Relaxed point defects in V3GaC (Cmcm)

Each is one defect in a periodic cell, named by the atoms that it adds and removes. Nearby atoms may have rearranged, and its site needn't be the most stable one. Unless it was free, the lattice is the bulk crystal's, which may come from another functional.

Zr in place of one C atom (C15Ga16V48Zr), relaxed in r2SCAN:
80
Lattice="5.9421 0 -7.9382 -5.9421 0 -7.9382 0 10.1712 0" pbc="T T T"
V 0.043 3.83 -15.534
Ga -1.354 2.395 -13.94
V 1.476 5.576 -13.902
Ga -0.07 7.56 -13.913
Ga 1.374 2.415 -13.836
V -0.3 10.135 -13.746
V -0.014 3.818 -12.248
V -1.513 8.816 -12.175
V 1.48 8.779 -12.23
C -1.486 5.106 -11.948
C 1.466 5.082 -11.942
C 2.951 10.139 -11.89
C -2.984 10.162 -11.87
C 0.024 10.077 -11.787
V -1.449 1.228 -11.601
V 1.45 1.232 -11.592
V 2.953 6.336 -11.592
V -2.969 6.37 -11.594
V -0.001 6.407 -11.564
Ga -2.705 2.764 -10.196
Ga 2.806 2.656 -10.004
Ga 0.002 2.645 -9.948
V -4.415 4.637 -9.929
V 4.424 4.622 -9.92
V 1.458 4.777 -9.929
V -1.446 4.869 -9.943
Ga 4.327 7.54 -9.932
Ga 1.516 7.625 -9.911
Ga -1.503 7.657 -9.897
V 0.003 9.678 -9.853
V 2.93 9.747 -9.908
V -3.014 9.752 -9.865
V 4.092 1.409 -8.355
V -1.431 1.286 -8.309
V 1.427 1.283 -8.267
V -3.694 2.023 -8.24
V 2.957 6.365 -8.218
V -2.985 6.467 -8.243
V 0.023 6.463 -8.215
Zr -5.333 0.674 -8.051
C -4.45 5.142 -7.956
C 4.441 5.052 -7.951
C -1.426 5.174 -7.956
C -3.057 0.019 -7.925
C 1.476 5.08 -7.927
C 0.002 10.137 -7.886
C 2.888 10.107 -7.908
V 4.431 8.848 -7.69
V 2.953 3.727 -7.605
V -0.003 3.805 -7.633
V -4.341 8.548 -7.573
V 1.46 8.811 -7.572
V -1.49 8.89 -7.584
V -2.904 3.948 -7.472
Ga -1.503 2.455 -5.962
Ga 1.44 2.482 -5.956
V 4.444 5.468 -5.989
V -3.023 0.333 -5.941
V -0.009 0.39 -5.917
V 2.963 0.419 -5.943
V -1.45 5.458 -5.937
V 1.476 5.5 -5.949
Ga -2.872 7.558 -5.876
Ga -0.029 7.583 -5.904
Ga 2.982 7.581 -5.949
V 2.998 3.816 -4.467
V 0.006 3.746 -4.251
V -2.996 3.783 -4.338
V 1.489 8.889 -4.344
V -1.481 8.865 -4.229
C 0.001 0.045 -3.956
C -1.485 5.044 -3.964
C 1.485 5.064 -3.97
V -1.518 1.332 -3.58
V 1.497 1.319 -3.563
V -0.015 6.363 -3.615
V -0.187 9.505 -2.135
Ga 1.5 7.646 -2.046
Ga -0.01 2.599 -1.921
V -0.009 6.396 -0.407

Mn in place of one V atom (C16Ga16MnV47, net moment 1.9 μB), relaxed in r2SCAN:
80
Lattice="5.9421 0 -7.9382 -5.9421 0 -7.9382 0 10.1712 0" pbc="T T T"
C 0 10.159 -15.869
V 0 3.811 -15.569
Mn 0 0.325 -13.892
Ga -1.425 2.493 -13.892
Ga 1.425 2.493 -13.892
V -1.484 5.489 -13.892
V 1.484 5.489 -13.892
Ga 0 7.574 -13.892
V 0 3.811 -12.215
V -1.486 8.854 -12.218
V 1.486 8.854 -12.218
C -2.964 0.001 -11.911
C 2.964 0.001 -11.911
C -1.489 5.094 -11.903
C 1.489 5.094 -11.903
C 0 10.159 -11.914
V -1.472 1.296 -11.577
V 1.472 1.296 -11.577
V -2.972 6.39 -11.587
V 0 6.4 -11.574
V 2.972 6.39 -11.587
Ga -2.971 2.592 -9.923
Ga 0 2.593 -9.919
Ga 2.971 2.592 -9.923
V -1.487 4.69 -9.917
V 1.487 4.69 -9.917
Ga -1.492 7.67 -9.914
Ga 1.492 7.67 -9.914
V -2.971 9.776 -9.923
V 0 9.761 -9.904
V 2.971 9.776 -9.923
V -4.471 1.296 -8.269
V -1.491 1.303 -8.264
V 1.491 1.303 -8.264
V 4.471 1.296 -8.269
V -2.971 6.39 -8.258
V 0 6.385 -8.265
V 2.971 6.39 -8.258
C -2.978 0.001 -7.935
C 0 0.006 -7.934
C 2.978 0.001 -7.935
C -4.453 5.094 -7.942
C -1.487 5.082 -7.934
C 1.487 5.082 -7.934
C 4.453 5.094 -7.942
V -2.977 3.782 -7.595
V 0 3.781 -7.606
V 2.977 3.782 -7.595
V -4.456 8.854 -7.627
V -1.49 8.874 -7.61
V 1.49 8.874 -7.61
V 4.456 8.854 -7.627
V -3.005 0.424 -5.954
V 0 0.406 -5.954
V 3.005 0.424 -5.954
Ga -1.491 2.493 -5.954
Ga 1.491 2.493 -5.954
V -1.486 5.484 -5.954
V 1.486 5.484 -5.954
Ga -2.968 7.586 -5.954
Ga 0 7.583 -5.954
Ga 2.968 7.586 -5.954
V -2.977 3.782 -4.312
V 0 3.781 -4.302
V 2.977 3.782 -4.312
V -1.49 8.874 -4.297
V 1.49 8.874 -4.297
C 0 0.006 -3.973
C -1.487 5.082 -3.973
C 1.487 5.082 -3.973
V -1.491 1.303 -3.643
V 1.491 1.303 -3.643
V 0 6.385 -3.642
Ga 0 2.593 -1.988
V -1.487 4.69 -1.99
V 1.487 4.69 -1.99
Ga -1.492 7.67 -1.993
Ga 1.492 7.67 -1.993
V 0 9.761 -2.003
V 0 6.4 -0.333

Mn in place of one Ga atom (C16Ga15MnV48, net moment 2.5 μB), relaxed in r2SCAN:
80
Lattice="5.9421 0 -7.9382 -5.9421 0 -7.9382 0 10.1712 0" pbc="T T T"
V 0 3.768 -15.544
V 0 0.431 -13.892
V -1.46 5.454 -13.892
V 1.46 5.454 -13.892
Mn 0 7.53 -13.892
V -1.469 8.884 -12.252
V 1.469 8.884 -12.252
V 0 3.768 -12.239
C 0 0.014 -11.907
C -1.484 5.078 -11.908
C 1.484 5.078 -11.908
V -1.488 1.308 -11.577
V 1.488 1.308 -11.577
V -2.962 6.389 -11.58
V 0 6.378 -11.591
V 2.962 6.389 -11.58
Ga -2.971 2.583 -9.923
Ga 0 2.587 -9.916
Ga 2.971 2.583 -9.923
V -1.485 4.68 -9.92
V 1.485 4.68 -9.92
Ga -1.478 7.676 -9.926
Ga 1.478 7.676 -9.926
V -2.971 9.771 -9.923
V 0 9.783 -9.918
V 2.971 9.771 -9.923
V -4.454 1.308 -8.268
V -1.485 1.299 -8.263
V 1.485 1.299 -8.263
V 4.454 1.308 -8.268
V -2.98 6.389 -8.265
V 2.98 6.389 -8.265
V 0 6.4 -8.239
C -2.971 0 -7.938
C 2.971 0 -7.938
C -4.458 5.078 -7.938
C -1.485 5.096 -7.937
C 1.485 5.096 -7.937
C 4.458 5.078 -7.938
C 0 10.16 -7.932
V -2.961 3.782 -7.627
V 0 3.793 -7.609
V 2.961 3.782 -7.627
V -4.473 8.884 -7.593
V -1.494 8.859 -7.601
V 1.494 8.859 -7.601
V 4.473 8.884 -7.593
V -2.976 0.388 -5.954
V 0 0.404 -5.954
V 2.976 0.388 -5.954
Ga -4.437 2.504 -5.954
Ga -1.488 2.5 -5.954
Ga 1.488 2.5 -5.954
Ga 4.437 2.504 -5.954
V -1.499 5.516 -5.954
V 1.499 5.516 -5.954
Ga -3.049 7.574 -5.954
Ga 0 7.593 -5.954
Ga 3.049 7.574 -5.954
V -2.961 3.782 -4.28
V 0 3.793 -4.298
V 2.961 3.782 -4.28
V -1.494 8.859 -4.306
V 1.494 8.859 -4.306
C -2.971 0 -3.969
C 2.971 0 -3.969
C -1.485 5.096 -3.97
C 1.485 5.096 -3.97
C 0 10.16 -3.976
V 0 6.4 -3.668
V -1.485 1.299 -3.645
V 1.485 1.299 -3.645
Ga 0 2.587 -1.992
V -1.485 4.68 -1.987
V 1.485 4.68 -1.987
Ga -1.478 7.676 -1.982
Ga 1.478 7.676 -1.982
V 0 9.783 -1.989
V 0 6.378 -0.317
C 0 0.014 0

Mn in place of one C atom (C15Ga16MnV48, net moment 0.2 μB), relaxed in r2SCAN:
80
Lattice="5.9421 0 -7.9382 -5.9421 0 -7.9382 0 10.1712 0" pbc="T T T"
Mn 0.011 1.013 -15.654
V 0.003 3.787 -15.588
Ga -1.409 2.41 -13.936
Ga 1.415 2.41 -13.937
Ga 0.005 7.606 -13.936
V -0.004 0.138 -13.693
V 0.003 3.807 -12.264
V -1.504 8.774 -12.173
V 1.509 8.776 -12.172
C -1.482 5.098 -11.939
C 1.489 5.097 -11.938
C -2.962 10.141 -11.877
C 2.967 10.142 -11.879
C 0.003 10.048 -11.751
V -1.444 1.219 -11.605
V 1.449 1.22 -11.607
V -2.979 6.384 -11.563
V 0.004 6.406 -11.61
V 2.985 6.383 -11.564
Ga -2.75 2.701 -10.054
Ga 2.761 2.696 -10.052
Ga 0.003 2.632 -9.96
V -4.428 4.599 -9.938
V 4.434 4.601 -9.938
V -1.446 4.806 -9.937
V 1.453 4.803 -9.936
Ga -1.478 7.609 -9.892
Ga 1.486 7.61 -9.893
V -2.947 9.676 -9.907
V 2.954 9.68 -9.907
V 0.003 9.668 -9.839
V -4.054 1.432 -8.48
V 4.063 1.432 -8.469
V -1.407 1.281 -8.279
V 1.414 1.281 -8.278
V -2.995 6.404 -8.279
V 3.001 6.403 -8.279
V 0.004 6.422 -8.197
C -4.439 5.068 -7.96
C 4.445 5.068 -7.959
C -1.485 5.107 -7.938
C 1.491 5.107 -7.938
C -2.883 10.135 -7.918
C 0.003 10.119 -7.864
C 2.89 10.134 -7.916
V -2.932 3.774 -7.629
V 0.003 3.797 -7.64
V 2.939 3.774 -7.629
V -1.466 8.819 -7.578
V 1.472 8.819 -7.579
V -4.458 8.945 -7.621
V 4.464 8.941 -7.619
Ga -1.471 2.473 -5.976
Ga 1.477 2.473 -5.975
V -4.461 5.489 -5.981
V -1.487 5.489 -5.953
V 1.492 5.488 -5.953
V 4.467 5.492 -5.981
Ga -2.987 7.586 -5.956
Ga 2.992 7.585 -5.956
V -2.97 0.38 -5.939
V 0.004 0.387 -5.9
V 2.975 0.379 -5.937
Ga 0.003 7.565 -5.887
V -2.997 3.785 -4.393
V 3.003 3.788 -4.394
V 0.003 3.74 -4.294
V -1.473 8.885 -4.292
V 1.479 8.885 -4.291
C -1.494 5.045 -3.976
C 1.5 5.046 -3.976
C 0.003 0.028 -3.895
V -1.52 1.32 -3.592
V 1.527 1.321 -3.589
V 0.003 6.317 -3.63
Ga -1.416 7.691 -1.991
Ga 1.42 7.691 -1.99
Ga 0.001 2.531 -1.944
V 0.002 9.916 -1.854
V 0.003 6.353 -0.357

Ta in place of one V atom (C16Ga16TaV47), relaxed in r2SCAN:
80
Lattice="5.9421 0 -7.9382 -5.9421 0 -7.9382 0 10.1712 0" pbc="T T T"
C 0 10.163 -15.872
Ta 0 3.712 -15.485
V 0 0.457 -13.897
Ga 0 7.587 -13.89
V 0 3.762 -12.291
V -1.483 8.865 -12.248
V 1.483 8.865 -12.248
C -1.483 5.077 -11.917
C 1.483 5.077 -11.917
C -2.972 10.158 -11.9
C 0 10.169 -11.92
C 2.972 10.158 -11.9
V -1.492 1.287 -11.557
V 1.492 1.287 -11.557
V -2.97 6.395 -11.576
V 0 6.376 -11.587
V 2.97 6.395 -11.576
Ga -2.976 2.595 -9.918
Ga 0 2.593 -9.93
Ga 2.976 2.595 -9.918
V -1.482 4.688 -9.932
V 1.482 4.688 -9.932
Ga -1.467 7.677 -9.939
Ga 1.467 7.677 -9.939
V -2.968 9.749 -9.92
V 2.968 9.749 -9.92
V 0 9.783 -9.928
V -4.45 1.294 -8.266
V -1.487 1.306 -8.266
V 1.487 1.306 -8.266
V 4.45 1.294 -8.266
V -2.949 6.417 -8.273
V 0 6.397 -8.265
V 2.949 6.417 -8.273
C 0 0.005 -7.942
C -4.423 5.13 -7.941
C -1.475 5.096 -7.946
C 1.475 5.096 -7.946
C 4.423 5.13 -7.941
C -2.964 10.163 -7.944
C 2.964 10.163 -7.944
V -2.952 3.803 -7.616
V 0 3.778 -7.607
V 2.952 3.803 -7.616
V -4.456 8.86 -7.603
V -1.474 8.863 -7.625
V 1.474 8.863 -7.625
V 4.456 8.86 -7.603
V -2.948 0.341 -5.954
V 2.948 0.341 -5.954
V 0 0.405 -5.954
Ga -1.495 2.491 -5.951
Ga 1.495 2.491 -5.951
V -1.48 5.492 -5.955
V 1.48 5.492 -5.955
Ga -2.949 7.595 -5.954
Ga 0 7.588 -5.955
Ga 2.949 7.595 -5.954
Ga -4.345 2.444 -5.906
Ga 4.345 2.444 -5.906
V -4.434 5.529 -5.944
V 4.434 5.529 -5.944
V -2.956 3.798 -4.274
V 0 3.789 -4.31
V 2.956 3.798 -4.274
V -1.479 8.86 -4.289
V 1.479 8.86 -4.289
C -1.48 5.098 -3.97
C 1.48 5.098 -3.97
C 0 10.166 -3.968
V -1.49 1.29 -3.645
V 1.49 1.29 -3.645
V 0 6.396 -3.641
Ga 0 2.574 -2.024
V -1.486 4.702 -1.986
V 1.486 4.702 -1.986
Ga -1.487 7.674 -1.985
Ga 1.487 7.674 -1.985
V 0 9.766 -1.981
V 0 6.421 -0.331

Ta in place of one Ga atom (C16Ga15TaV48, net moment 0.2 μB), relaxed in r2SCAN:
80
Lattice="5.9421 0 -7.9382 -5.9421 0 -7.9382 0 10.1712 0" pbc="T T T"
V 0.002 3.717 -15.546
V 0.003 0.48 -13.891
V -1.467 5.355 -13.891
V 1.474 5.356 -13.891
Ta 0.003 7.47 -13.892
V 0.002 3.717 -12.235
V -1.482 8.936 -12.244
V 1.489 8.936 -12.245
C 0.003 0.046 -11.901
C -1.483 5.038 -11.899
C 1.489 5.038 -11.9
V -1.486 1.333 -11.566
V 1.493 1.333 -11.566
V 0.003 6.322 -11.562
V -2.947 6.383 -11.587
V 2.954 6.383 -11.586
Ga -2.968 2.581 -9.921
Ga 0.003 2.588 -9.899
Ga 2.974 2.581 -9.922
V -1.484 4.669 -9.912
V 1.49 4.669 -9.912
Ga -4.454 7.686 -9.914
Ga -1.482 7.686 -9.929
Ga 1.488 7.686 -9.929
Ga 4.461 7.686 -9.914
V -2.968 9.793 -9.922
V 0.003 9.795 -9.912
V 2.974 9.793 -9.921
V -4.45 1.333 -8.278
V -1.476 1.312 -8.259
V 1.483 1.312 -8.259
V 4.456 1.333 -8.278
V -2.988 6.383 -8.257
V 2.995 6.383 -8.256
V 0.003 6.418 -8.235
C -2.955 0.024 -7.939
C 2.961 0.024 -7.939
C -4.453 5.037 -7.944
C 4.459 5.037 -7.944
C -1.481 5.11 -7.936
C 1.487 5.111 -7.936
C 0.003 10.164 -7.927
V -2.937 3.769 -7.635
V 0.003 3.81 -7.611
V 2.942 3.769 -7.636
V -4.453 8.937 -7.599
V -1.492 8.862 -7.598
V 1.499 8.862 -7.597
V 4.459 8.936 -7.599
V -2.964 0.403 -5.952
V 0.003 0.402 -5.952
V 2.97 0.403 -5.952
Ga -4.408 2.512 -5.953
Ga -1.466 2.509 -5.953
Ga 1.472 2.509 -5.953
Ga 4.413 2.512 -5.953
V -1.5 5.525 -5.953
V 1.506 5.526 -5.953
Ga -3.063 7.566 -5.952
Ga 0.003 7.598 -5.952
Ga 3.07 7.566 -5.952
V -2.937 3.769 -4.27
V 0.003 3.809 -4.294
V 2.942 3.769 -4.269
V -1.492 8.862 -4.307
V 1.499 8.862 -4.307
C -2.955 0.024 -3.966
C 2.962 0.024 -3.966
C -1.481 5.11 -3.97
C 1.487 5.11 -3.97
C 0.003 10.164 -3.977
V 0.003 6.418 -3.67
V -1.476 1.313 -3.646
V 1.483 1.313 -3.646
Ga 0.003 2.588 -2.005
V -1.484 4.669 -1.993
V 1.49 4.669 -1.993
V 0.003 9.795 -1.993
V 0.003 6.321 -0.344
C 0.003 0.046 -0.004

Ta in place of one C atom (C15Ga16TaV48), relaxed in r2SCAN:
80
Lattice="5.9421 0 -7.9382 -5.9421 0 -7.9382 0 10.1712 0" pbc="T T T"
V 0.003 3.807 -15.454
V 0.003 0.34 -14.092
Ga 0.003 7.616 -13.943
Ga -1.423 2.524 -13.77
Ga 1.429 2.524 -13.769
V -1.465 5.501 -13.847
V 1.471 5.501 -13.847
V 0.003 3.845 -12.157
V -1.477 8.843 -12.214
V 1.484 8.842 -12.214
C 0.003 10.148 -12.006
C -2.939 0.02 -11.909
C 2.945 0.02 -11.909
C -1.468 5.108 -11.852
C 1.474 5.108 -11.852
V -2.903 6.417 -11.66
V 2.91 6.417 -11.661
V -1.441 1.258 -11.552
V 1.448 1.258 -11.552
V 0.003 6.461 -11.575
Ga -2.886 2.619 -9.935
Ga 0.003 2.602 -9.912
Ga 2.893 2.619 -9.935
V -4.404 4.705 -9.861
V -1.458 4.719 -9.863
V 1.464 4.719 -9.863
V 4.411 4.705 -9.861
Ga -1.474 7.676 -9.874
Ga 1.48 7.676 -9.874
V -2.98 9.827 -9.906
V 0.003 9.776 -9.933
V 2.987 9.826 -9.906
Ga -4.086 7.484 -9.796
Ga 4.091 7.482 -9.795
V -1.451 1.343 -8.224
V 1.457 1.343 -8.224
V -4.313 1.572 -8.172
V 4.32 1.572 -8.172
V 0.003 6.361 -8.234
V -2.884 6.298 -8.142
V 2.889 6.297 -8.14
C 0.003 0.006 -7.941
C -2.962 0.062 -7.939
C 2.968 0.062 -7.939
C -1.445 5.015 -7.856
C 1.451 5.014 -7.856
C -4.443 5.088 -7.875
C 4.449 5.088 -7.875
V 0.003 3.721 -7.567
V -4.438 8.914 -7.618
V -1.48 8.904 -7.596
V 1.487 8.903 -7.596
V 4.444 8.913 -7.619
V -2.979 3.73 -7.532
V 2.985 3.729 -7.532
V 0.003 0.417 -5.957
V -2.985 0.455 -5.958
V 2.991 0.455 -5.958
Ga -2.999 7.59 -5.993
Ga 0.003 7.554 -5.956
Ga 3.006 7.591 -5.992
Ga -1.478 2.507 -5.877
Ga 1.485 2.507 -5.877
V -1.481 5.462 -5.891
V 1.487 5.462 -5.891
V -1.536 8.961 -4.467
V 1.542 8.961 -4.465
V -2.974 3.809 -4.263
V 2.98 3.809 -4.263
V 0.003 3.854 -4.292
C 0.003 0.02 -3.903
C -1.519 5.114 -3.897
C 1.525 5.114 -3.897
V -1.491 1.312 -3.584
V 1.498 1.313 -3.585
V 0.003 6.373 -3.516
V 0.001 8.554 -2.669
Ga 0.003 2.744 -1.974
Ta 0.005 0.21 -1.367
V 0.003 6.394 -0.424
